Relaxed surfaces of CoAl6Ge2 (P-62m)

Miller indices refer to the conventional cell with roughly a = 6.6 Å, c = 3.7 Å. A slab's termination, or an adsorbate's site, needn't be the most stable one. Unless it was free, the lattice is the bulk crystal's, which may come from another functional.

A (10-10) slab (18 Al, 3 Co and 6 Ge atoms), relaxed in r2SCAN:
27
Lattice="3.7403 0 0 0 6.6148 0 0 0 29.6766" pbc="T T F"
Ge 1.87 0 7.022
Al 0 4.941 7.271
Al 1.87 2.462 7.732
Co 0 3.275 9.005
Al 0 0.786 9.051
Al 1.87 4.911 9.146
Al 1.87 2.467 10.417
Ge 1.87 6.593 11.035
Al 0 4.453 11.195
Al 0 1.189 12.752
Ge 1.87 3.271 12.889
Al 1.87 5.798 13.47
Al 1.87 1.552 14.838
Al 0 4.171 14.838
Co 0 6.585 14.838
Al 1.87 5.798 16.206
Ge 1.87 3.271 16.787
Al 0 1.189 16.924
Al 0 4.453 18.481
Ge 1.87 6.593 18.642
Al 1.87 2.467 19.26
Al 1.87 4.911 20.53
Al 0 0.786 20.625
Co 0 3.275 20.672
Al 1.87 2.462 21.944
Al 0 4.941 22.405
Ge 1.87 0 22.654

A (21-30) slab (30 Al, 5 Co and 10 Ge atoms), relaxed in r2SCAN with the first 21 atoms held:
45
Lattice="3.7403 0 0 0 17.501 0 0 0 26.6489" pbc="T T F"
Al 0 12.959 10.978
Al 1.87 2.746 11.281
Al 0 9.333 11.34
Al 1.87 7.201 11.373
Ge 1.87 15.001 11.484
Al 1.87 0.053 11.799
Al 0 5.209 12.134
Ge 1.87 11.251 12.206
Co 0 7.5 12.928
Al 0 1.708 13.143
Al 1.87 8.996 13.446
Al 1.87 13.452 13.538
Al 0 15.584 13.506
Ge 1.87 3.75 13.649
Al 1.87 6.304 13.964
Al 0 11.46 14.299
Ge 1.87 0 14.371
Co 0 13.751 15.093
Al 0 7.959 15.309
Al 1.87 15.247 15.611
Al 0 4.333 15.671
Al 1.87 12.248 7.16
Al 0 14.704 7.422
Ge 1.87 16.341 7.66
Al 0 10.114 8.359
Co 0 12.544 8.502
Al 1.87 0.868 9.215
Ge 1.87 8.722 9.228
Al 1.87 14.071 9.179
Al 0 3.401 9.579
Al 1.87 11.359 9.72
Ge 1.87 5.023 9.933
Al 0 16.392 9.894
Co 0 1.231 10.63
Al 1.87 2.203 15.717
Ge 1.87 9.975 15.841
Al 1.87 12.506 16.042
Al 0 0.149 16.463
Ge 1.87 6.277 16.555
Co 0 2.451 17.231
Al 0 14.714 17.344
Al 1.87 4.017 17.785
Ge 1.87 16.215 18.117
Al 1.87 1.287 18.326
Al 0 2.937 19.559

A (11-20) slab (24 Al, 4 Co and 8 Ge atoms), relaxed in r2SCAN with the first 14 atoms held:
36
Lattice="3.7403 0 0 0 11.4571 0 0 0 27.9499" pbc="T T F"
Ge 1.87 1.91 11.901
Co 0 5.729 11.901
Ge 1.87 9.548 11.901
Al 1.87 4.358 12.692
Al 1.87 7.1 12.692
Al 1.87 0 13.625
Al 0 2.1 13.996
Al 0 9.357 13.996
Al 0 5.729 14.325
Co 0 0 15.208
Ge 1.87 3.819 15.208
Ge 1.87 7.638 15.208
Al 1.87 1.371 15.999
Al 1.87 10.086 15.999
Al 1.87 0 7.156
Al 0 2.325 7.887
Al 0 9.132 7.887
Co 0 0 8.538
Ge 1.87 3.859 8.457
Ge 1.87 7.598 8.457
Al 1.87 1.384 9.484
Al 1.87 10.073 9.484
Al 1.87 5.729 10.255
Al 0 3.62 10.641
Al 0 7.837 10.641
Al 0 0 11.068
Al 1.87 5.729 16.95
Al 0 3.568 17.334
Al 0 7.889 17.334
Al 0 0 17.711
Co 0 5.729 18.492
Ge 1.87 1.882 18.566
Ge 1.87 9.575 18.566
Al 1.87 4.33 19.324
Al 1.87 7.127 19.324
Al 0 5.729 20.866

A (10-11) slab (24 Al, 4 Co and 8 Ge atoms), relaxed in r2SCAN with the first 14 atoms held:
36
Lattice="6.6148 0 0 3.3074 6.8415 0 0 0 26.1293" pbc="T T F"
Al 7.406 1.919 10.891
Ge 3.307 1.468 11.186
Al 2.425 4.09 11.708
Co 6.615 4.09 11.708
Ge 3.307 6.711 12.23
Al 7.406 6.26 12.524
Al 5.402 2.331 12.856
Al 5.032 5.112 13.274
Al 2.095 1.051 13.692
Al 7.406 3.964 14.023
Ge 3.307 3.513 14.318
Co 6.615 6.134 14.84
Al 9.039 6.134 14.84
Ge 6.615 1.914 15.362
Al 4.506 1.607 7.467
Al 5.45 4.05 7.572
Al 2.093 2.59 7.854
Ge 6.645 6.266 7.883
Al 0.977 0.145 8.319
Co 6.498 2.163 8.601
Ge 3.295 4.743 9.073
Al 7.402 4.313 9.45
Al 5.302 0.279 9.704
Al 4.976 3.142 10.2
Al 5.46 5.896 10.567
Al 4.102 1.453 15.734
Al 5.46 4.326 16.011
Al 1.685 0.278 16.32
Al 7.375 5.83 17.156
Ge 3.263 5.468 17.321
Co 3.3 1.066 17.944
Al 3.967 3.209 18.063
Al 5.577 0.945 18.432
Al 1.383 2.18 18.446
Ge 6.3 3.986 18.605
Al 5.089 6.39 18.917
